Relaxed crystal structures

IrZn6 (Cmmm), relaxed in r2SCAN:
{"group": "Cmmm", "cell": {"a": 6.493, "b": 7.977, "c": 4.011}, "sites": [["Ir", "2a", 0, 0, 0], ["Zn", "4e", 0.25, 0.25, 0], ["Zn", "4h", 0.3015, 0, 0.5], ["Zn", "4j", 0, 0.2127, 0.5]]}

IrAu3Zn4 (Im-3m), relaxed in r2SCAN:
{"group": "Im-3m", "cell": {"a": 6.215}, "sites": [["Ir", "2a", 0, 0, 0], ["Au", "6b", 0, 0.5, 0.5], ["Zn", "8c", 0.25, 0.25, 0.25]]}

IrAu3Zn4 (I4/mmm), relaxed in r2SCAN:
{"group": "I4/mmm", "cell": {"a": 5.808, "c": 7.123}, "sites": [["Ir", "2a", 0, 0, 0], ["Au", "2b", 0, 0, 0.5], ["Au", "4c", 0, 0.5, 0], ["Zn", "8f", 0.25, 0.25, 0.25]]}

IrAu4Zn5 (P4/mmm), relaxed in r2SCAN:
{"group": "P4/mmm", "cell": {"a": 3.052, "c": 16.298}, "sites": [["Ir", "1a", 0, 0, 0], ["Zn", "2h", 0.5, 0.5, 0.0887], ["Au", "2g", 0, 0, 0.192], ["Zn", "2h", 0.5, 0.5, 0.2948], ["Au", "2g", 0, 0, 0.3981], ["Zn", "1d", 0.5, 0.5, 0.5]]}

IrAu3Zn4 (R3), relaxed in r2SCAN:
{"group": "R3", "cell": {"a": 7.129, "c": 8.411}, "sites": [["Ir", "3a", 0, 0, 0.14], ["Au", "9b", -0.2556, -0.0268, 0.6048], ["Zn", "3a", 0, 0, 0.843], ["Zn", "9b", 0.2851, 0.0528, 0.3574]]}

IrAu4Zn5 (P4/m), relaxed in r2SCAN:
{"group": "P4/m", "cell": {"a": 7.173, "c": 2.963}, "sites": [["Ir", "1a", 0, 0, 0], ["Au", "4j", 0.4177, 0.1927, 0], ["Zn", "1d", 0.5, 0.5, 0.5], ["Zn", "4k", 0.1015, 0.2776, 0.5]]}

IrAu4Zn5 (P2/m), relaxed in r2SCAN:
{"group": "P2/m", "cell": {"a": 7.45, "b": 2.951, "c": 6.969, "beta": 95.14}, "sites": [["Ir", "1a", 0, 0, 0], ["Au", "2m", 0.4181, 0, 0.8023], ["Au", "2m", 0.1892, 0, 0.417], ["Zn", "1h", 0.5, 0.5, 0.5], ["Zn", "2n", 0.1024, 0.5, 0.7249], ["Zn", "2n", 0.2786, 0.5, 0.1017]]}

IrAu3Zn5 (I4mm), relaxed in r2SCAN:
{"group": "I4mm", "cell": {"a": 3.127, "c": 27.481}, "sites": [["Ir", "2a", 0, 0, 0], ["Zn", "2a", 0, 0, 0.5486], ["Zn", "2a", 0, 0, 0.1002], ["Au", "2a", 0, 0, 0.656], ["Zn", "2a", 0, 0, 0.2148], ["Au", "2a", 0, 0, 0.7721], ["Zn", "2a", 0, 0, 0.3307], ["Au", "2a", 0, 0, 0.8894], ["Zn", "2a", 0, 0, 0.4478]]}

IrAu3Zn5 (I4mm), relaxed in r2SCAN:
{"group": "I4mm", "cell": {"a": 3.087, "c": 28.267}, "sites": [["Ir", "2a", 0, 0, 0], ["Zn", "2a", 0, 0, 0.5497], ["Au", "2a", 0, 0, 0.1084], ["Zn", "2a", 0, 0, 0.6645], ["Zn", "2a", 0, 0, 0.2186], ["Au", "2a", 0, 0, 0.7742], ["Zn", "2a", 0, 0, 0.3331], ["Au", "2a", 0, 0, 0.8911], ["Zn", "2a", 0, 0, 0.4495]]}

IrAu4Zn5 (P4mm), relaxed in r2SCAN:
{"group": "P4mm", "cell": {"a": 3.206, "c": 14.775}, "sites": [["Ir", "1a", 0, 0, 0], ["Zn", "1b", 0.5, 0.5, 0.0877], ["Zn", "1a", 0, 0, 0.1808], ["Au", "1b", 0.5, 0.5, 0.2794], ["Zn", "1a", 0, 0, 0.3848], ["Au", "1b", 0.5, 0.5, 0.4796], ["Au", "1a", 0, 0, 0.6043], ["Zn", "1b", 0.5, 0.5, 0.6989], ["Au", "1a", 0, 0, 0.8028], ["Zn", "1b", 0.5, 0.5, 0.9066]]}

IrAu4Zn5 (Amm2), relaxed in r2SCAN:
{"group": "Amm2", "cell": {"a": 2.963, "b": 22.821, "c": 4.498}, "sites": [["Ir", "2a", 0, 0, 0.04], ["Zn", "2b", 0.5, 0, 0.5314], ["Au", "4d", 0, 0.1039, 0.4369], ["Zn", "4e", 0.5, 0.09, 0.9399], ["Au", "4d", 0, 0.1912, -0.083], ["Zn", "4e", 0.5, 0.2072, 0.4156]]}

IrAu3Zn4 (Pmm2), relaxed in r2SCAN:
{"group": "Pmm2", "cell": {"a": 2.989, "b": 8.98, "c": 4.491}, "sites": [["Ir", "1a", 0, 0, 0.04], ["Zn", "1c", 0.5, 0, 0.5402], ["Au", "2g", 0, 0.2485, 0.4628], ["Zn", "2h", 0.5, 0.2355, 0.9638], ["Au", "1b", 0, 0.5, 0.8816], ["Zn", "1d", 0.5, 0.5, 0.3792]]}

IrAu2Zn3 (Amm2), relaxed in r2SCAN:
{"group": "Amm2", "cell": {"a": 2.897, "b": 13.82, "c": 4.498}, "sites": [["Ir", "2a", 0, 0, 0.04], ["Zn", "2b", 0.5, 0, 0.5271], ["Au", "4d", 0, 0.1797, 0.4156], ["Zn", "4e", 0.5, 0.1492, 0.9175]]}
